Relaxed surfaces of LuYO4 (P3m1)

Miller indices refer to the conventional cell with roughly a = 3.7 Å, c = 6.3 Å. A slab's termination, or an adsorbate's site, needn't be the most stable one. Unless it was free, the lattice is the bulk crystal's, which may come from another functional.

A (0001) slab (4 Lu, 16 O and 4 Y atoms), relaxed in r2SCAN+rVV10 with the first 8 atoms held:
24
Lattice="3.6454 0 0 0 6.314 0 0 0 28.9607" pbc="T T F"
O 0 2.105 12.671
O 1.823 5.262 12.671
Lu 1.823 1.052 13.244
Lu 0 4.209 13.244
O 0 0 14.48
O 1.823 3.157 14.48
O 0 0 15.962
O 1.823 3.157 15.962
O 0 0.893 8.215
O 0 6.116 8.915
O 1.823 3.202 9.359
Y 0 2.227 10.259
Y 1.823 5.182 10.362
O 1.823 0.99 10.964
O 0 4.28 11.084
Y 0 2.102 17.079
Y 1.823 5.253 17.283
O 1.823 1.047 17.745
O 0 4.21 17.945
O 0 1.991 19.339
O 1.823 5.404 19.815
Lu 1.823 1.197 19.932
Lu 0 3.978 20.201
O 1.823 3.036 21.058
